Relaxed structures: P21/m ZrSe3(001) on Fd-3m C(111)

3 cells of ZrSe3(001) on 11 of C(111), with [110] along [2-31]; the film is strained by +3.2% and −4.4% in the plane and +0.5% along its normal. The learned potential PET-MAD placed the film on the substrate, for up to three pairs of terminations. DFT then relaxed up to 6 Å on each side of the interface, with the rest of the substrate held and the rest of the film rigid, and the same atoms of each slab alone.

The interface (154 C, 11 H, 54 Se and 18 Zr atoms), relaxed in r2SCAN+rVV10:
237
Lattice="-1.2582 6.5379 0 -8.8076 -2.1793 0 0 0 56" pbc="T T F"
H -7.548 -1.453 7.464
H -8.806 0.726 7.464
H -6.29 0.726 7.464
H -3.773 0.726 7.464
H -1.257 0.726 7.464
H -7.548 2.905 7.464
H -5.031 2.905 7.464
H -2.515 2.905 7.464
H -6.29 5.085 7.464
H -3.773 5.085 7.464
H -1.257 5.085 7.464
C -7.549 -1.453 8.564
C -8.807 0.726 8.564
C -6.291 0.726 8.564
C -3.774 0.726 8.564
C -1.258 0.726 8.564
C -7.549 2.905 8.564
C -5.032 2.905 8.564
C -2.516 2.905 8.564
C -6.291 5.085 8.564
C -3.774 5.085 8.564
C -1.258 5.085 8.564
C -8.807 -0.727 9.048
C -6.29 -0.727 9.048
C -3.774 -0.727 9.048
C -7.549 1.452 9.048
C -5.032 1.452 9.048
C -2.516 1.452 9.048
C -8.807 3.631 9.048
C -6.29 3.631 9.048
C -3.774 3.631 9.048
C -1.258 3.631 9.048
C -2.516 5.811 9.048
C -8.807 -0.727 10.59
C -6.291 -0.727 10.59
C -3.775 -0.727 10.59
C -7.549 1.452 10.59
C -5.033 1.452 10.59
C -2.516 1.452 10.59
C -8.807 3.632 10.59
C -6.291 3.632 10.59
C -3.775 3.632 10.59
C -1.258 3.632 10.59
C -2.516 5.811 10.59
C -7.549 -0.001 11.103
C -5.033 -0.001 11.103
C -2.516 -0.001 11.103
C 0 0 11.103
C -8.807 2.179 11.103
C -6.291 2.179 11.103
C -3.774 2.179 11.103
C -1.258 2.179 11.103
C -7.549 4.358 11.103
C -5.033 4.358 11.103
C -2.516 4.358 11.103
C -7.549 0 12.64
C -5.033 0 12.64
C -2.517 0 12.64
C 0 0 12.64
C -8.808 2.179 12.64
C -6.291 2.179 12.64
C -3.775 2.179 12.64
C -1.258 2.179 12.64
C -7.549 4.359 12.64
C -5.033 4.359 12.64
C -2.517 4.359 12.64
C -7.549 -1.453 13.154
C -8.808 0.726 13.154
C -6.291 0.726 13.154
C -3.775 0.726 13.154
C -1.258 0.726 13.154
C -7.549 2.906 13.154
C -5.033 2.906 13.154
C -2.517 2.906 13.154
C -6.291 5.085 13.154
C -3.775 5.085 13.154
C -1.258 5.085 13.154
C -7.549 -1.453 14.695
C -8.808 0.726 14.695
C -6.291 0.726 14.695
C -3.775 0.726 14.695
C -1.258 0.726 14.695
C -7.549 2.906 14.695
C -5.033 2.906 14.695
C -2.517 2.906 14.695
C -6.291 5.085 14.695
C -3.775 5.085 14.695
C -1.258 5.085 14.695
C -8.808 -0.726 15.209
C -6.291 -0.726 15.209
C -3.775 -0.726 15.209
C -7.549 1.453 15.209
C -5.033 1.453 15.209
C -2.517 1.453 15.209
C -8.808 3.632 15.209
C -6.291 3.632 15.209
C -3.775 3.632 15.209
C -1.258 3.632 15.209
C -2.517 5.812 15.209
C -8.808 -0.726 16.75
C -6.291 -0.726 16.75
C -3.775 -0.726 16.75
C -7.549 1.453 16.75
C -5.033 1.453 16.75
C -2.517 1.453 16.75
C -8.808 3.632 16.75
C -6.291 3.632 16.75
C -3.775 3.632 16.75
C -1.258 3.632 16.75
C -2.517 5.812 16.75
C -7.549 0 17.263
C -5.033 0 17.263
C -2.517 0 17.263
C 0 0 17.263
C -8.808 2.179 17.263
C -6.291 2.179 17.263
C -3.775 2.179 17.263
C -1.258 2.179 17.263
C -7.549 4.359 17.263
C -5.033 4.359 17.263
C -2.517 4.359 17.263
C -7.555 0.002 18.802
C -5.04 0.008 18.814
C -2.521 -0.004 18.821
C 0 0.002 18.806
C -8.809 2.182 18.804
C -6.296 2.188 18.807
C -3.778 2.178 18.81
C -1.264 2.173 18.808
C -7.553 4.369 18.806
C -5.031 4.363 18.817
C -2.521 4.351 18.81
C -7.553 -1.443 19.313
C -8.813 0.723 19.298
C -6.306 0.739 19.313
C -3.779 0.729 19.322
C -1.258 0.717 19.317
C -7.545 2.919 19.31
C -5.038 2.911 19.312
C -2.524 2.893 19.315
C -6.298 5.096 19.31
C -3.769 5.078 19.333
C -1.257 5.083 19.295
C -7.573 -1.446 20.919
C -8.838 0.718 20.865
C -3.795 0.713 20.924
C -1.238 0.714 20.896
C -6.306 0.757 20.9
C -7.566 2.935 20.901
C -5.045 2.896 20.896
C -2.509 2.891 20.913
C -6.287 5.115 20.884
C -1.24 5.067 20.853
C -3.778 5.074 20.969
C -6.318 -0.694 21.34
C -3.779 -0.726 21.327
C -2.506 1.409 21.348
C -7.598 1.47 21.333
C -5.056 1.464 21.336
C -8.817 3.637 21.287
C -1.268 3.633 21.286
C -6.29 3.673 21.332
C -8.815 -0.718 21.354
C -3.786 3.589 21.356
C -2.471 5.792 21.353
Se -8.174 1.616 23.278
Se -1.867 5.678 23.307
Se -6.402 -0.462 23.385
Se -2.383 1.164 23.395
Se -3.88 3.081 23.439
Se -6.116 4.183 23.418
Zr -8.791 -0.712 24.522
Zr -6.174 2.023 24.922
Zr -3.822 5.225 25.017
Se -1.837 3.319 25.886
Se -8.177 3.942 25.876
Se -4.38 0.358 25.955
Se -1.178 0.084 26.807
Se -7.555 0.651 26.778
Se -5.019 3.61 26.861
Zr -5.635 -1.096 27.886
Zr -3.118 1.81 27.886
Zr -9.41 2.536 27.886
Se -7.686 -1.711 29.54
Se -3.55 -0.509 29.485
Se -5.169 1.194 29.54
Se -1.034 2.396 29.485
Se -7.325 3.123 29.485
Se -2.653 4.1 29.54
Se -1.287 -0.006 32.728
Se -7.578 0.72 32.728
Se -5.062 3.626 32.728
Se -5.439 -1.224 32.801
Se -2.922 1.682 32.801
Se -9.213 2.409 32.801
Zr -3.34 -0.625 34.388
Zr -0.824 2.281 34.388
Zr -7.115 3.007 34.388
Se -7.752 -1.716 35.417
Se -5.236 1.189 35.417
Se -2.72 4.095 35.417
Se -2.084 0.825 36.367
Se -8.375 1.551 36.367
Se -5.859 4.457 36.367
Zr -6.495 -0.269 37.396
Zr -3.978 2.637 37.396
Zr -1.462 5.543 37.396
Se -8.545 -0.884 39.05
Se -4.41 0.318 38.994
Se -6.029 2.022 39.05
Se -1.893 3.224 38.994
Se -8.184 3.95 38.994
Se -3.512 4.927 39.05
Se -2.147 0.821 42.237
Se -8.438 1.548 42.237
Se -5.921 4.453 42.237
Se -6.298 -0.396 42.31
Se -3.782 2.509 42.31
Se -1.265 5.415 42.31
Zr -4.2 0.202 43.897
Zr -1.684 3.108 43.897
Zr -7.975 3.834 43.897
Se -8.609 -0.891 44.942
Se -6.093 2.015 44.942
Se -3.576 4.921 44.942
Se -5.457 -1.253 45.865
Se -2.941 1.652 45.865
Se -9.232 2.379 45.865
Zr -1.056 -0.165 46.92
Zr -7.348 0.561 46.92
Zr -4.831 3.467 46.92
Se -7.718 -1.661 48.52
Se -5.202 1.244 48.52
Se -0.687 2.046 48.531
Se -6.978 2.772 48.531
Se -2.685 4.15 48.52
Se -4.462 5.678 48.531

The slab of Fd-3m C(111) alone (154 C and 11 H atoms), relaxed in r2SCAN+rVV10:
165
Lattice="-1.2582 6.5379 0 -8.8076 -2.1793 0 0 0 28" pbc="T T F"
H -7.548 -1.453 6.852
H -8.806 0.726 6.852
H -6.29 0.726 6.852
H -3.773 0.726 6.852
H -1.257 0.726 6.852
H -7.548 2.905 6.852
H -5.031 2.905 6.852
H -2.515 2.905 6.852
H -6.29 5.085 6.852
H -3.773 5.085 6.852
H -1.257 5.085 6.852
C -7.549 -1.453 7.952
C -8.807 0.726 7.952
C -6.291 0.726 7.952
C -3.774 0.726 7.952
C -1.258 0.726 7.952
C -7.549 2.905 7.952
C -5.032 2.905 7.952
C -2.516 2.905 7.952
C -6.291 5.085 7.952
C -3.774 5.085 7.952
C -1.258 5.085 7.952
C -8.807 -0.727 8.436
C -6.29 -0.727 8.436
C -3.774 -0.727 8.436
C -7.549 1.452 8.436
C -5.032 1.452 8.436
C -2.516 1.452 8.436
C -8.807 3.631 8.436
C -6.29 3.631 8.436
C -3.774 3.631 8.436
C -1.258 3.631 8.436
C -2.516 5.811 8.436
C -8.807 -0.727 9.978
C -6.291 -0.727 9.978
C -3.775 -0.727 9.978
C -7.549 1.452 9.978
C -5.033 1.452 9.978
C -2.516 1.452 9.978
C -8.807 3.632 9.978
C -6.291 3.632 9.978
C -3.775 3.632 9.978
C -1.258 3.632 9.978
C -2.516 5.811 9.978
C -7.549 -0.001 10.49
C -5.033 -0.001 10.49
C -2.516 -0.001 10.49
C 0 0 10.49
C -8.807 2.179 10.49
C -6.291 2.179 10.49
C -3.774 2.179 10.49
C -1.258 2.179 10.49
C -7.549 4.358 10.49
C -5.033 4.358 10.49
C -2.516 4.358 10.49
C -7.549 0 12.028
C -5.033 0 12.028
C -2.517 0 12.028
C 0 0 12.028
C -8.808 2.179 12.028
C -6.291 2.179 12.028
C -3.775 2.179 12.028
C -1.258 2.179 12.028
C -7.549 4.359 12.028
C -5.033 4.359 12.028
C -2.517 4.359 12.028
C -7.549 -1.453 12.541
C -8.808 0.726 12.541
C -6.291 0.726 12.541
C -3.775 0.726 12.541
C -1.258 0.726 12.541
C -7.549 2.906 12.541
C -5.033 2.906 12.541
C -2.517 2.906 12.541
C -6.291 5.085 12.541
C -3.775 5.085 12.541
C -1.258 5.085 12.541
C -7.549 -1.453 14.082
C -8.808 0.726 14.082
C -6.291 0.726 14.082
C -3.775 0.726 14.082
C -1.258 0.726 14.082
C -7.549 2.906 14.082
C -5.033 2.906 14.082
C -2.517 2.906 14.082
C -6.291 5.085 14.082
C -3.775 5.085 14.082
C -1.258 5.085 14.082
C -8.808 -0.726 14.596
C -6.291 -0.726 14.596
C -3.775 -0.726 14.596
C -7.549 1.453 14.596
C -5.033 1.453 14.596
C -2.517 1.453 14.596
C -8.808 3.632 14.596
C -6.291 3.632 14.596
C -3.775 3.632 14.596
C -1.258 3.632 14.596
C -2.517 5.812 14.596
C -8.808 -0.726 16.137
C -6.291 -0.726 16.137
C -3.775 -0.726 16.137
C -7.549 1.453 16.137
C -5.033 1.453 16.137
C -2.517 1.453 16.137
C -8.808 3.632 16.137
C -6.291 3.632 16.137
C -3.775 3.632 16.137
C -1.258 3.632 16.137
C -2.517 5.812 16.137
C -7.549 0 16.651
C -5.033 0 16.651
C -2.517 0 16.651
C 0 0 16.651
C -8.808 2.179 16.651
C -6.291 2.179 16.651
C -3.775 2.179 16.651
C -1.258 2.179 16.651
C -7.549 4.359 16.651
C -5.033 4.359 16.651
C -2.517 4.359 16.651
C -8.79 2.184 18.139
C -3.755 2.196 18.129
C -5.039 4.356 18.137
C -7.556 -0.014 18.166
C -5.011 0.028 18.234
C -2.527 -0.021 18.155
C -1.279 6.523 18.162
C -6.29 2.173 18.312
C -1.251 2.169 18.292
C -7.553 4.378 18.3
C -2.506 4.361 18.283
C -7.638 -1.459 18.702
C -1.298 0.651 18.697
C -8.725 0.771 18.716
C -3.687 0.788 18.671
C -7.587 2.893 18.746
C -4.959 2.941 18.713
C -2.547 2.886 18.731
C -3.836 5.059 18.679
C -1.174 5.121 18.713
C -6.21 5.151 18.737
C -6.327 0.66 18.75
C -3.165 1.07 20.229
C -3.008 2.625 20.249
C -4.433 3.271 20.248
C -4.269 4.825 20.229
C -8.037 -1.69 20.312
C -4.448 -1.091 20.345
C -6.735 0.416 20.339
C -1.723 0.412 20.343
C -8.195 1.068 20.261
C -8.039 2.612 20.273
C -9.467 3.262 20.263
C -6.767 -1.073 20.786
C -4.401 0.403 20.774
C -0.524 1.205 20.756
C -3.039 5.494 20.788
C -5.551 1.143 20.937
C -0.585 2.578 20.933
C -6.887 4.726 20.949
C -1.861 4.752 20.942
C -5.615 2.602 20.99
C -6.841 3.27 20.998
C -1.83 3.311 20.988

The strained slab of P21/m ZrSe3(001) alone (54 Se and 18 Zr atoms), relaxed in r2SCAN+rVV10:
72
Lattice="-1.2582 6.5379 0 -8.8076 -2.1793 0 0 0 38.4" pbc="T T F"
Se -6.619 -0.005 6.566
Se -2.163 0.725 6.581
Se -8.454 1.451 6.581
Se -4.103 2.901 6.566
Se -5.937 4.357 6.581
Se -1.586 5.806 6.566
Zr -8.791 -0.733 8.189
Zr -6.275 2.172 8.189
Zr -3.758 5.078 8.189
Se -4.389 0.357 9.222
Se -1.873 3.262 9.222
Se -8.164 3.989 9.222
Se -1.241 -0.007 10.164
Se -7.532 0.719 10.164
Se -5.016 3.625 10.164
Zr -5.648 -1.099 11.194
Zr -3.132 1.807 11.194
Zr -9.423 2.534 11.194
Se -7.699 -1.714 12.848
Se -3.564 -0.512 12.793
Se -5.183 1.192 12.848
Se -1.047 2.394 12.793
Se -7.338 3.12 12.793
Se -2.666 4.098 12.848
Se -1.3 -0.008 16.036
Se -7.592 0.718 16.036
Se -5.075 3.624 16.036
Se -5.452 -1.226 16.109
Se -2.936 1.68 16.109
Se -9.227 2.406 16.109
Zr -3.354 -0.628 17.696
Zr -0.837 2.278 17.696
Zr -7.129 3.005 17.696
Se -7.766 -1.719 18.725
Se -5.249 1.187 18.725
Se -2.733 4.093 18.725
Se -2.098 0.822 19.675
Se -8.389 1.549 19.675
Se -5.872 4.455 19.675
Zr -6.508 -0.271 20.704
Zr -3.992 2.634 20.704
Zr -1.475 5.54 20.704
Se -4.423 0.315 22.302
Se -1.907 3.221 22.302
Se -8.198 3.947 22.302
Se -8.559 -0.887 22.358
Se -6.043 2.019 22.358
Se -3.526 4.925 22.358
Se -2.16 0.819 25.545
Se -8.451 1.545 25.545
Se -5.935 4.451 25.545
Se -6.312 -0.399 25.618
Se -3.796 2.507 25.618
Se -1.279 5.413 25.618
Zr -4.214 0.2 27.205
Zr -1.697 3.106 27.205
Zr -7.988 3.832 27.205
Se -8.623 -0.893 28.25
Se -6.106 2.013 28.25
Se -3.59 4.918 28.25
Se -5.471 -1.256 29.173
Se -2.954 1.65 29.173
Se -9.245 2.376 29.173
Zr -1.07 -0.168 30.227
Zr -7.361 0.559 30.227
Zr -4.845 3.465 30.227
Se -7.732 -1.664 31.828
Se -5.215 1.242 31.828
Se -0.7 2.043 31.839
Se -6.992 2.77 31.839
Se -2.699 4.148 31.828
Se -4.475 5.676 31.839
